Relaxed structures: Im-3m Nb(110) on I-42d SiO2(100)

9 cells of Nb(110) on 2 of SiO2(100), with [1-1-1] along [011]; the film is strained by +4.4% and −1.1% in the plane and −2.1% along its normal. The learned potential PET-MAD placed the film on the substrate, for up to three pairs of terminations. DFT then relaxed up to 6 Å on each side of the interface, with the rest of the substrate held and the rest of the film rigid, and the same atoms of each slab alone.

The interface (Nb45O64Si32), relaxed in r2SCAN+rVV10:
141
Lattice="4.8856 7.2981 0 -4.8856 7.2981 0 0 0 43.2" pbc="T T F"
O -0.798 8.055 6.654
O 4.088 8.055 6.654
O 1.067 2.741 7.328
O 1.067 10.04 7.328
Si -0.168 1.635 7.712
Si -0.168 8.933 7.712
Si 2.17 3.279 8.291
Si 2.17 10.577 8.291
O -1.26 2.753 8.441
O -1.26 10.051 8.441
O 0.542 1.015 9.09
O -3.023 4.591 9.111
O 1.863 4.591 9.111
O 0.542 8.313 9.09
O -1.142 6.358 9.768
O 3.744 6.358 9.768
Si -2.396 5.525 10.321
Si 2.489 5.525 10.321
Si -4.845 7.345 10.276
Si 0.041 7.345 10.276
O -3.594 6.47 10.811
O 1.292 6.47 10.811
O -0.528 0.913 11.517
O -1.917 4.554 11.509
O 2.968 4.554 11.509
O -0.528 8.211 11.517
O 1.221 2.737 12.215
O 1.221 10.035 12.215
Si 0 1.824 12.742
Si -2.443 3.649 12.742
Si 2.443 3.649 12.742
Si 0 9.123 12.742
O -1.221 2.737 13.269
O -1.221 10.035 13.269
O 0.527 0.912 13.964
O -2.97 4.561 13.964
O 1.916 4.561 13.964
O 0.527 8.21 13.964
O -1.221 6.386 14.658
O 3.664 6.386 14.658
Si 0 0 15.185
Si -2.443 5.474 15.185
Si 2.443 5.474 15.185
Si 0 7.298 15.185
O -3.664 6.386 15.712
O 1.221 6.386 15.712
O -0.527 0.912 16.406
O -1.916 4.561 16.406
O 2.97 4.561 16.406
O -0.527 8.21 16.406
O 1.221 2.737 17.101
O 1.221 10.035 17.101
Si 0 1.824 17.628
Si -2.443 3.649 17.628
Si 2.443 3.649 17.628
Si 0 9.123 17.628
O -1.221 2.737 18.155
O -1.221 10.035 18.155
O 0.527 0.912 18.849
O -2.97 4.561 18.849
O 1.916 4.561 18.849
O 0.527 8.21 18.849
O -1.221 6.386 19.544
O 3.664 6.386 19.544
Si 0 0 20.071
Si -2.443 5.474 20.071
Si 2.443 5.474 20.071
Si 0 7.298 20.071
O -3.666 6.375 20.596
O 1.224 6.389 20.603
O -1.947 4.486 21.249
O -0.434 0.92 21.329
O 3.014 4.586 21.279
O -0.603 8.167 21.291
O 1.272 9.791 21.931
O 1.24 2.839 22.045
Si 2.422 10.806 22.42
Si -0.043 9.049 22.523
Si -2.388 11.018 22.532
Si 0.066 1.85 22.558
O -1.205 2.724 23.04
O -1.166 10.097 23.021
O 1.754 11.681 23.604
O 2.063 4.718 23.732
O 0.635 1.041 23.831
O 0.315 8.136 23.796
O -1.31 6.184 24.312
O 3.52 6.881 24.455
Si -2.588 5.323 24.771
Si 2.47 5.743 24.895
Si -0.34 7.316 25.066
Si 0.009 0.278 25.154
O -3.834 6.234 25.286
O 1.069 6.401 25.506
O -2.293 4.471 26.148
O 3.159 4.99 26.183
Nb -1.707 8.302 27.397
Nb 0.274 1.736 27.531
Nb 0.904 7.59 27.508
Nb 2.513 9.945 27.457
Nb -0.29 10.697 27.479
Nb -0.717 4.987 27.625
Nb -3.418 5.909 27.556
Nb 3.581 6.741 27.613
Nb 1.927 4.041 27.656
Nb -0.228 3.446 29.839
Nb 1.43 5.884 29.793
Nb -1.257 6.68 29.763
Nb -3.984 7.502 29.791
Nb 3.033 8.323 29.832
Nb 0.337 9.166 29.8
Nb -2.371 9.885 29.841
Nb 1.946 11.546 29.791
Nb -0.75 12.372 29.789
Nb 0.332 1.84 32.069
Nb 1.961 4.273 32.069
Nb -0.754 5.083 32.069
Nb -3.468 5.894 32.069
Nb 3.589 6.705 32.069
Nb 0.875 7.516 32.069
Nb -1.839 8.327 32.069
Nb 2.503 9.949 32.069
Nb -0.211 10.76 32.069
Nb -0.209 3.46 34.378
Nb 1.42 5.893 34.378
Nb -1.294 6.704 34.378
Nb -4.009 7.515 34.378
Nb 3.048 8.326 34.378
Nb 0.334 9.137 34.378
Nb -2.38 9.948 34.378
Nb 1.963 11.569 34.378
Nb -0.752 12.38 34.378
Nb 0.337 1.836 36.56
Nb 1.965 4.269 36.56
Nb -0.749 5.08 36.56
Nb -3.463 5.891 36.56
Nb 3.594 6.701 36.56
Nb 0.879 7.512 36.56
Nb -1.835 8.323 36.56
Nb 2.508 9.945 36.56
Nb -0.206 10.756 36.56

The strained slab of Im-3m Nb(110) alone (Nb45), relaxed in r2SCAN+rVV10:
45
Lattice="4.8856 7.2981 0 -4.8856 7.2981 0 0 0 22.4" pbc="T T F"
Nb 0.294 1.873 6.683
Nb 1.922 4.304 6.683
Nb -0.791 5.116 6.684
Nb -3.505 5.925 6.684
Nb 3.551 6.737 6.684
Nb 0.837 7.55 6.683
Nb -1.874 8.361 6.684
Nb 2.465 9.98 6.683
Nb -0.248 10.79 6.683
Nb -0.251 3.502 8.909
Nb 1.377 5.934 8.909
Nb -1.337 6.746 8.909
Nb -4.051 7.556 8.908
Nb 3.006 8.367 8.909
Nb 0.292 9.178 8.91
Nb -2.423 9.989 8.909
Nb 1.92 11.611 8.909
Nb -0.794 12.422 8.909
Nb 0.287 1.886 11.204
Nb 1.916 4.319 11.204
Nb -0.799 5.13 11.204
Nb -3.513 5.941 11.204
Nb 3.544 6.752 11.204
Nb 0.83 7.563 11.204
Nb -1.884 8.374 11.204
Nb 2.458 9.995 11.204
Nb -0.256 10.806 11.204
Nb -0.254 3.507 13.513
Nb 1.375 5.94 13.513
Nb -1.339 6.75 13.513
Nb -4.053 7.561 13.513
Nb 3.003 8.372 13.513
Nb 0.289 9.183 13.513
Nb -2.425 9.994 13.513
Nb 1.918 11.616 13.513
Nb -0.796 12.427 13.513
Nb 0.292 1.883 15.695
Nb 1.92 4.315 15.695
Nb -0.794 5.126 15.695
Nb -3.508 5.937 15.695
Nb 3.549 6.748 15.695
Nb 0.835 7.559 15.695
Nb -1.88 8.37 15.695
Nb 2.463 9.992 15.695
Nb -0.251 10.802 15.695
